Relaxed surfaces of TeCu (P3m1)

Miller indices refer to the conventional cell with roughly a = 4.1 Å, c = 23.4 Å. A slab's termination, or an adsorbate's site, needn't be the most stable one. Unless it was free, the lattice is the bulk crystal's, which may come from another functional.

A (0001) slab (7 Cu and 7 Te atoms), relaxed in r2SCAN with the first 11 atoms held:
14
Lattice="4.1221 0 0 -2.061 3.5698 0 0 0 34.3119" pbc="T T F"
Te 0 2.38 5.869
Cu 2.061 1.19 6.908
Cu 0 2.38 8.402
Te 2.061 1.19 9.523
Cu 2.061 1.19 12.061
Te 0 0 12.821
Te 0 0 15.639
Cu 0 2.38 16.39
Te 0 2.38 18.942
Cu 2.061 1.19 19.971
Cu 0 2.38 21.52
Te 2.061 1.19 22.552
Cu 2.061 1.19 25.117
Te 0 0 25.918

A (0001) slab with CO added as an adsorbate (1 C, 21 Cu, 1 O and 21 Te atoms), relaxed in r2SCAN with the first 33 atoms held:
44
Lattice="0 7.1396 0 -6.1831 3.5698 0 0 0 34.3119" pbc="T T F"
Te -4.122 2.38 5.869
Te 0 2.38 5.869
Te -2.061 5.95 5.869
Cu -2.061 1.19 6.908
Cu -4.122 4.76 6.908
Cu 0 4.76 6.908
Cu -4.122 2.38 8.402
Cu 0 2.38 8.402
Cu -2.061 5.95 8.402
Te -2.061 1.19 9.523
Te -4.122 4.76 9.523
Te 0 4.76 9.523
Cu -2.061 1.19 12.061
Cu -4.122 4.76 12.061
Cu 0 4.76 12.061
Te 0 0 12.821
Te -2.061 3.57 12.821
Te -4.122 7.14 12.821
Te 0 0 15.639
Te -2.061 3.57 15.639
Te -4.122 7.14 15.639
Cu -4.122 2.38 16.39
Cu 0 2.38 16.39
Cu -2.061 5.95 16.39
Te -4.122 2.38 18.942
Te 0 2.38 18.942
Te -2.061 5.95 18.942
Cu -2.061 1.19 19.971
Cu -4.122 4.76 19.971
Cu 0 4.76 19.971
Cu -4.122 2.38 21.52
Cu 0 2.38 21.52
Cu -2.061 5.95 21.52
Te -6.17 8.325 22.531
Te -2.072 8.323 22.531
Te -4.12 4.743 22.629
Cu -2.111 1.362 25.128
Cu -6.158 8.501 25.125
Te -6.074 3.841 25.524
Te -2.207 3.847 25.482
Te -4.136 7.297 25.968
Cu -4.133 4.883 26.804
C -4.081 4.584 28.611
O -4.052 4.385 29.727

A (0001) slab with CO added as an adsorbate (1 C, 21 Cu, 1 O and 21 Te atoms), relaxed in r2SCAN with the first 33 atoms held:
44
Lattice="0 7.1396 0 -6.1831 3.5698 0 0 0 34.3119" pbc="T T F"
Te 0 0 5.887
Te -2.061 3.57 5.887
Te -4.122 7.14 5.887
Cu -2.061 1.19 6.69
Cu -4.122 4.76 6.69
Cu 0 4.76 6.69
Te -2.061 1.19 9.254
Te -4.122 4.76 9.254
Te 0 4.76 9.254
Cu -4.122 2.38 10.292
Cu 0 2.38 10.292
Cu -2.061 5.95 10.292
Cu -2.061 1.19 11.841
Cu -4.122 4.76 11.841
Cu 0 4.76 11.841
Te -4.122 2.38 12.87
Te 0 2.38 12.87
Te -2.061 5.95 12.87
Cu -4.122 2.38 15.422
Cu 0 2.38 15.422
Cu -2.061 5.95 15.422
Te 0 0 16.173
Te -2.061 3.57 16.173
Te -4.122 7.14 16.173
Te 0 0 18.99
Te -2.061 3.57 18.99
Te -4.122 7.14 18.99
Cu -2.061 1.19 19.751
Cu -4.122 4.76 19.751
Cu 0 4.76 19.751
Te -2.061 1.19 22.289
Te -4.122 4.76 22.289
Te 0 4.76 22.289
Cu -4.122 2.382 23.35
Cu -6.181 5.948 23.351
Cu -2.064 5.948 23.351
Cu -0.001 4.757 24.891
Cu -2.06 8.327 24.891
Te -0.011 2.384 25.876
Te -2.05 5.954 25.876
Te -4.122 9.503 25.876
Cu -4.122 4.756 26.819
C -4.122 4.767 28.669
O -4.122 4.784 29.803

A (0001) slab (21 Cu and 21 Te atoms), relaxed in r2SCAN with the first 33 atoms held:
42
Lattice="0 7.1396 0 -6.1831 3.5698 0 0 0 34.3119" pbc="T T F"
Te -4.122 2.38 5.869
Te 0 2.38 5.869
Te -2.061 5.95 5.869
Cu -2.061 1.19 6.908
Cu -4.122 4.76 6.908
Cu 0 4.76 6.908
Cu -4.122 2.38 8.402
Cu 0 2.38 8.402
Cu -2.061 5.95 8.402
Te -2.061 1.19 9.523
Te -4.122 4.76 9.523
Te 0 4.76 9.523
Cu -2.061 1.19 12.061
Cu -4.122 4.76 12.061
Cu 0 4.76 12.061
Te 0 0 12.821
Te -2.061 3.57 12.821
Te -4.122 7.14 12.821
Te 0 0 15.639
Te -2.061 3.57 15.639
Te -4.122 7.14 15.639
Cu -4.122 2.38 16.39
Cu 0 2.38 16.39
Cu -2.061 5.95 16.39
Te -4.122 2.38 18.942
Te 0 2.38 18.942
Te -2.061 5.95 18.942
Cu -2.061 1.19 19.971
Cu -4.122 4.76 19.971
Cu 0 4.76 19.971
Cu -4.122 2.38 21.52
Cu 0 2.38 21.52
Cu -2.061 5.95 21.52
Te -2.062 1.191 22.554
Te -4.123 4.762 22.554
Te 0.001 4.761 22.554
Cu -2.07 1.206 25.117
Cu -4.135 4.794 25.118
Cu -6.18 8.354 25.117
Te -0.006 0.023 25.942
Te -2.068 3.595 25.909
Te -4.128 7.165 25.965

A (0001) slab with CO2H added as an adsorbate (1 C, 21 Cu, 1 H, 2 O and 21 Te atoms), relaxed in r2SCAN with the first 33 atoms held:
46
Lattice="0 7.1396 0 -6.1831 3.5698 0 0 0 34.3119" pbc="T T F"
Te -4.122 2.38 5.869
Te 0 2.38 5.869
Te -2.061 5.95 5.869
Cu -2.061 1.19 6.908
Cu -4.122 4.76 6.908
Cu 0 4.76 6.908
Cu -4.122 2.38 8.402
Cu 0 2.38 8.402
Cu -2.061 5.95 8.402
Te -2.061 1.19 9.523
Te -4.122 4.76 9.523
Te 0 4.76 9.523
Cu -2.061 1.19 12.061
Cu -4.122 4.76 12.061
Cu 0 4.76 12.061
Te 0 0 12.821
Te -2.061 3.57 12.821
Te -4.122 7.14 12.821
Te 0 0 15.639
Te -2.061 3.57 15.639
Te -4.122 7.14 15.639
Cu -4.122 2.38 16.39
Cu 0 2.38 16.39
Cu -2.061 5.95 16.39
Te -4.122 2.38 18.942
Te 0 2.38 18.942
Te -2.061 5.95 18.942
Cu -2.061 1.19 19.971
Cu -4.122 4.76 19.971
Cu 0 4.76 19.971
Cu -4.122 2.38 21.52
Cu 0 2.38 21.52
Cu -2.061 5.95 21.52
Te -2.074 1.198 22.554
Te 0.001 4.745 22.553
Te -4.109 4.768 22.553
Cu -0.001 4.653 25.126
Cu -4.045 4.815 25.125
Cu -2.169 8.363 25.131
Te -0.002 7.136 25.713
Te -2.067 3.565 26.007
Te -4.136 7.132 26.078
H -4.964 4.944 27.914
C -0.097 7.131 27.959
O -0.837 6.389 28.513
O -5.483 4.43 28.557

A (0001) slab with CO2H added as an adsorbate (1 C, 21 Cu, 1 H, 2 O and 21 Te atoms), relaxed in r2SCAN with the first 33 atoms held:
46
Lattice="0 7.1396 0 -6.1831 3.5698 0 0 0 34.3119" pbc="T T F"
Te 0 0 5.887
Te -2.061 3.57 5.887
Te -4.122 7.14 5.887
Cu -2.061 1.19 6.69
Cu -4.122 4.76 6.69
Cu 0 4.76 6.69
Te -2.061 1.19 9.254
Te -4.122 4.76 9.254
Te 0 4.76 9.254
Cu -4.122 2.38 10.292
Cu 0 2.38 10.292
Cu -2.061 5.95 10.292
Cu -2.061 1.19 11.841
Cu -4.122 4.76 11.841
Cu 0 4.76 11.841
Te -4.122 2.38 12.87
Te 0 2.38 12.87
Te -2.061 5.95 12.87
Cu -4.122 2.38 15.422
Cu 0 2.38 15.422
Cu -2.061 5.95 15.422
Te 0 0 16.173
Te -2.061 3.57 16.173
Te -4.122 7.14 16.173
Te 0 0 18.99
Te -2.061 3.57 18.99
Te -4.122 7.14 18.99
Cu -2.061 1.19 19.751
Cu -4.122 4.76 19.751
Cu 0 4.76 19.751
Te -2.061 1.19 22.289
Te -4.122 4.76 22.289
Te 0 4.76 22.289
Cu -6.181 5.953 22.995
Cu -2.06 5.946 23.441
Cu -4.123 9.517 23.436
Cu -4.042 4.695 24.924
Cu -0.008 4.838 24.933
Cu -2.174 8.247 24.927
Te -0.021 2.36 25.69
Te -2.073 5.932 25.997
Te -4.127 9.51 25.994
H -5.895 7.797 27.813
C -6.154 5.921 27.96
O -0.095 1.333 28.549
O -5.977 7.113 28.501
